Relaxed surfaces of MnGa2 (P4/mmm)

Miller indices refer to the conventional cell with roughly a = 4.3 Å, c = 2.6 Å. A slab's termination, or an adsorbate's site, needn't be the most stable one. Unless it was free, the lattice is the bulk crystal's, which may come from another functional.

A (100) slab (24 Ga and 12 Mn atoms, net moment 2 μB), relaxed in r2SCAN:
36
Lattice="2.6274 0 0 0 17.2592 0 0 0 27.2244" pbc="T T F"
Ga 1.314 13.863 7.118
Ga 1.314 16.52 7.223
Ga 1.314 6.476 8.914
Ga 1.314 10.806 8.998
Ga 1.314 2.127 9.105
Mn 0 12.974 9.18
Mn 0 0.011 9.289
Mn 0 4.323 9.332
Mn 0 8.631 9.277
Ga 1.314 15.143 9.633
Ga 1.314 0.157 11.439
Ga 1.314 12.817 11.393
Ga 1.314 4.299 11.547
Ga 1.314 8.626 11.483
Mn 0 12.92 13.533
Ga 1.314 15.074 13.51
Mn 0 0 13.612
Ga 1.314 6.495 13.62
Mn 0 8.63 13.612
Ga 1.314 10.764 13.604
Ga 1.314 2.185 13.715
Mn 0 4.339 13.692
Ga 1.314 8.634 15.741
Ga 1.314 12.96 15.677
Ga 1.314 4.442 15.832
Ga 1.314 17.102 15.785
Ga 1.314 2.116 17.591
Mn 0 8.628 17.948
Mn 0 12.937 17.893
Mn 0 17.248 17.936
Mn 0 4.285 18.045
Ga 1.314 15.133 18.119
Ga 1.314 6.453 18.226
Ga 1.314 10.783 18.31
Ga 1.314 0.74 20.001
Ga 1.314 3.397 20.106

A (100) slab (12 Ga and 6 Mn atoms), relaxed in r2SCAN with the first 6 atoms held:
18
Lattice="2.6274 0 0 0 8.6296 0 0 0 25.067" pbc="T T F"
Ga 1.314 0 11.455
Ga 1.314 4.315 11.455
Mn 0 0 13.612
Ga 1.314 2.157 13.612
Mn 0 4.315 13.612
Ga 1.314 6.472 13.612
Ga 1.314 0 7.006
Ga 1.314 4.315 7.006
Mn 0 0 9.248
Ga 1.314 2.157 9.18
Mn 0 4.315 9.248
Ga 1.314 6.472 9.18
Ga 1.314 0 15.747
Ga 1.314 4.315 15.747
Mn 0 0 17.953
Mn 0 4.315 17.953
Ga 1.314 2.157 18.28
Ga 1.314 6.472 18.28

A (110) slab (16 Ga and 8 Mn atoms, net moment 4 μB), relaxed in r2SCAN:
24
Lattice="2.6274 0 0 0 12.2041 0 0 0 26.4841" pbc="T T F"
Mn 0 0 7.239
Ga 1.314 1.742 8.573
Ga 1.314 10.462 8.573
Ga 1.314 4.864 8.938
Ga 1.314 7.34 8.938
Mn 0 3.164 10.182
Mn 0 9.04 10.182
Ga 1.314 1.536 11.59
Ga 1.314 10.668 11.59
Ga 1.314 4.603 11.834
Ga 1.314 7.601 11.834
Mn 0 0 13.096
Mn 0 6.102 13.388
Ga 1.314 1.499 14.65
Ga 1.314 10.705 14.65
Ga 1.314 4.566 14.894
Ga 1.314 7.638 14.894
Mn 0 2.938 16.302
Mn 0 9.266 16.302
Ga 1.314 1.238 17.546
Ga 1.314 10.966 17.546
Ga 1.314 4.36 17.911
Ga 1.314 7.844 17.911
Mn 0 6.102 19.245

A (111) slab (24 Ga and 12 Mn atoms), relaxed in r2SCAN:
36
Lattice="6.1021 0 0 0 8.0528 0 0 0 24.2345" pbc="T T F"
Mn 0 1.71 6.983
Ga 1.628 3.637 7.044
Ga 4.474 3.637 7.044
Mn 3.051 5.736 6.983
Ga 1.423 7.664 7.044
Ga 4.679 7.664 7.044
Ga 1.56 1.406 9.034
Ga 4.542 1.406 9.034
Ga 1.491 5.432 9.034
Ga 4.611 5.432 9.034
Mn 0 3.415 9.114
Mn 3.051 7.442 9.114
Mn 3.051 1.119 11.128
Ga 1.547 3.134 11.096
Ga 4.555 3.134 11.096
Mn 0 5.145 11.128
Ga 1.504 7.161 11.096
Ga 4.598 7.161 11.096
Ga 1.547 0.814 13.138
Ga 4.555 0.814 13.138
Mn 3.051 2.83 13.107
Ga 1.504 4.841 13.138
Ga 4.598 4.841 13.138
Mn 0 6.856 13.107
Mn 0 0.533 15.12
Mn 3.051 4.559 15.12
Ga 1.56 2.542 15.201
Ga 4.542 2.542 15.201
Ga 1.491 6.569 15.201
Ga 4.611 6.569 15.201
Ga 1.628 0.311 17.191
Ga 4.474 0.311 17.191
Ga 1.423 4.337 17.191
Ga 4.679 4.337 17.191
Mn 0 2.239 17.251
Mn 3.051 6.265 17.251
